Relaxed structures from a DFT study of gaseous Al(NH2)3; name: triamidoaluminium

They can include metastable forms and fragments. An ion may have rearranged or come apart. Learned potentials proposed many of the starting structures.

The neutral form of Al(NH2)3 (1 Al, 6 H and 3 N atoms, singlet), relaxed in ωB97X-D3(BJ):
10
pbc="F F F"
Al 0 -0.001 0
N 1.073 0.498 -1.324
H 2.071 0.611 -1.248
H 0.774 0.708 -2.262
N -1.757 -0.051 -0.253
H -2.229 0.241 -1.093
H -2.428 -0.378 0.423
N 0.684 -0.446 1.577
H 0.146 -0.681 2.395
H 1.667 -0.502 1.785

The cation of Al(NH2)3 (1 Al, 6 H and 3 N atoms, charge +1, doublet), relaxed in ωB97X-D3(BJ):
10
pbc="F F F"
Al 0.282 0.008 0.04
N 1.041 0.534 -1.432
H 2.037 0.64 -1.561
H 0.567 0.78 -2.288
N -1.638 -0.057 -0.234
H -2.115 0.178 -1.107
H -2.324 -0.327 0.475
N 0.634 -0.478 1.671
H -0.042 -0.763 2.363
H 1.559 -0.515 2.075
